Relaxed structures: Fm-3m PbS(100) on Fm-3m CaTe(100)

5 cells of PbS(100) on 4 of CaTe(100), with [031] along [011]; the film is strained by −4.3% and −4.3% in the plane and +1.2% along its normal. The learned potential PET-MAD placed the film on the substrate, for up to three pairs of terminations. DFT then relaxed up to 6 Å on each side of the interface, with the rest of the substrate held and the rest of the film rigid, and the same atoms of each slab alone.

The interface (24 Ca, 40 Pb, 40 S and 24 Te atoms), relaxed in r2SCAN+rVV10:
128
Lattice="8.994 0 0 0 8.994 0 0 0 53.76" pbc="T T F"
Te 0.003 -0.001 6.662
Te 4.5 -0.001 6.662
Te 0.003 4.496 6.662
Te 4.5 4.496 6.662
Ca 2.253 2.248 6.827
Ca 6.75 2.248 6.827
Ca 2.253 6.745 6.827
Ca 6.75 6.745 6.827
Ca 0.007 0.003 9.868
Ca 4.504 0.003 9.868
Te 2.251 2.25 9.92
Te 6.748 2.25 9.92
Ca 0.007 4.5 9.868
Ca 4.504 4.5 9.868
Te 2.251 6.747 9.92
Te 6.748 6.747 9.92
Te 0 0 13.073
Te 4.497 0 13.073
Ca 2.248 2.248 13.073
Ca 6.745 2.248 13.073
Te 0 4.497 13.073
Te 4.497 4.497 13.073
Ca 2.248 6.745 13.073
Ca 6.745 6.745 13.073
Ca 0 0 16.253
Ca 4.497 0 16.253
Te 2.248 2.248 16.253
Te 6.745 2.248 16.253
Ca 0 4.497 16.253
Ca 4.497 4.497 16.253
Te 2.248 6.745 16.253
Te 6.745 6.745 16.253
Ca 2.266 2.251 19.438
Ca 6.736 2.265 19.436
Te 8.992 4.493 19.416
Ca 2.256 6.72 19.442
Ca 6.721 6.731 19.44
Te 4.496 8.991 19.416
Te 8.99 8.988 19.374
Te 4.495 4.49 19.454
Ca 8.993 8.984 22.432
Ca 8.984 4.504 22.536
Ca 4.505 8.987 22.536
Te 2.257 2.197 22.621
Te 6.787 2.259 22.624
Te 2.21 6.72 22.627
Te 6.718 6.774 22.627
Ca 4.482 4.47 22.743
S 4.442 4.334 25.62
Pb 3.439 1.675 25.936
Pb 7.097 3.336 25.936
Pb 1.781 5.309 25.943
Pb 5.415 6.995 25.943
Pb 8.929 8.801 25.93
S 6.199 0.694 26.096
S 0.8 2.551 26.132
S 8.067 6.085 26.11
S 2.664 7.958 26.15
S 8.925 8.816 28.68
S 1.769 5.228 28.849
Pb 6.211 0.713 28.909
S 3.526 1.66 28.861
Pb 0.82 2.538 28.92
S 7.102 3.412 28.885
Pb 8.044 6.099 28.917
S 5.343 6.992 28.869
Pb 2.65 7.936 28.928
Pb 4.438 4.323 28.977
S 6.234 0.723 31.977
Pb 3.536 1.623 31.977
S 0.838 2.522 31.977
Pb 7.134 3.421 31.977
S 4.436 4.321 31.977
Pb 1.737 5.22 31.977
S 8.033 6.12 31.977
Pb 5.335 7.019 31.977
S 2.637 7.918 31.977
Pb 8.932 8.818 31.977
Pb 6.234 0.723 34.986
S 3.536 1.623 34.986
Pb 0.838 2.522 34.986
S 7.134 3.421 34.986
Pb 4.436 4.321 34.986
S 1.737 5.22 34.986
Pb 8.033 6.12 34.986
S 5.335 7.019 34.986
Pb 2.637 7.918 34.986
S 8.932 8.818 34.986
S 6.234 0.723 37.996
Pb 3.536 1.623 37.996
S 0.838 2.522 37.996
Pb 7.134 3.421 37.996
S 4.436 4.321 37.996
Pb 1.737 5.22 37.996
S 8.033 6.12 37.996
Pb 5.335 7.019 37.996
S 2.637 7.918 37.996
Pb 8.932 8.818 37.996
Pb 6.234 0.723 41.005
S 3.536 1.623 41.005
Pb 0.838 2.522 41.005
S 7.134 3.421 41.005
Pb 4.436 4.321 41.005
S 1.737 5.22 41.005
Pb 8.033 6.12 41.005
S 5.335 7.019 41.005
Pb 2.637 7.918 41.005
S 8.932 8.818 41.005
Pb 3.539 1.619 44.109
Pb 7.137 3.418 44.109
Pb 1.74 5.217 44.109
Pb 5.338 7.016 44.109
Pb 8.935 8.814 44.109
S 6.238 0.72 44.222
S 0.842 2.519 44.222
S 4.439 4.318 44.222
S 8.037 6.117 44.222
S 2.64 7.915 44.222
S 3.541 1.62 46.91
S 7.138 3.419 46.91
S 1.742 5.217 46.91
S 5.34 7.016 46.91
S 8.937 8.815 46.91
Pb 6.239 0.715 47.065
Pb 0.842 2.514 47.065
Pb 4.44 4.313 47.065
Pb 8.037 6.112 47.065
Pb 2.641 7.911 47.065

The strained slab of Fm-3m PbS(100) alone (40 Pb and 40 S atoms), relaxed in r2SCAN+rVV10:
80
Lattice="8.994 0 0 0 8.994 0 0 0 34.56" pbc="T T F"
Pb 3.534 1.608 6.707
Pb 7.131 3.407 6.707
Pb 1.735 5.205 6.707
Pb 5.333 7.004 6.707
Pb 8.93 8.803 6.707
S 6.232 0.714 6.861
S 0.836 2.512 6.861
S 4.434 4.311 6.861
S 8.031 6.11 6.861
S 2.635 7.909 6.861
S 3.533 1.616 9.552
S 7.131 3.415 9.552
S 1.734 5.214 9.552
S 5.332 7.013 9.552
S 8.93 8.812 9.552
Pb 6.231 0.717 9.661
Pb 0.834 2.515 9.661
Pb 4.432 4.314 9.661
Pb 8.03 6.113 9.661
Pb 2.633 7.912 9.661
S 6.228 0.719 12.765
Pb 3.529 1.618 12.765
S 0.831 2.518 12.765
Pb 7.127 3.417 12.765
S 4.429 4.317 12.765
Pb 1.731 5.216 12.765
S 8.026 6.115 12.765
Pb 5.328 7.015 12.765
S 2.63 7.914 12.765
Pb 8.926 8.814 12.765
Pb 6.228 0.719 15.775
S 3.529 1.618 15.775
Pb 0.831 2.518 15.775
S 7.127 3.417 15.775
Pb 4.429 4.317 15.775
S 1.731 5.216 15.775
Pb 8.026 6.115 15.775
S 5.328 7.015 15.775
Pb 2.63 7.914 15.775
S 8.926 8.814 15.775
S 6.228 0.719 18.784
Pb 3.529 1.618 18.784
S 0.831 2.518 18.784
Pb 7.127 3.417 18.784
S 4.429 4.317 18.784
Pb 1.731 5.216 18.784
S 8.026 6.115 18.784
Pb 5.328 7.015 18.784
S 2.63 7.914 18.784
Pb 8.926 8.814 18.784
Pb 6.228 0.719 21.794
S 3.529 1.618 21.794
Pb 0.831 2.518 21.794
S 7.127 3.417 21.794
Pb 4.429 4.317 21.794
S 1.731 5.216 21.794
Pb 8.026 6.115 21.794
S 5.328 7.015 21.794
Pb 2.63 7.914 21.794
S 8.926 8.814 21.794
Pb 3.532 1.615 24.898
Pb 7.13 3.414 24.898
Pb 1.734 5.213 24.898
Pb 5.331 7.011 24.898
Pb 8.929 8.81 24.898
S 6.231 0.716 25.01
S 0.835 2.515 25.01
S 4.433 4.314 25.01
S 8.03 6.112 25.01
S 2.634 7.911 25.01
S 3.534 1.616 27.698
S 7.132 3.414 27.698
S 1.735 5.213 27.698
S 5.333 7.012 27.698
S 8.931 8.811 27.698
Pb 6.232 0.711 27.853
Pb 0.835 2.51 27.853
Pb 4.433 4.309 27.853
Pb 8.031 6.108 27.853
Pb 2.634 7.906 27.853
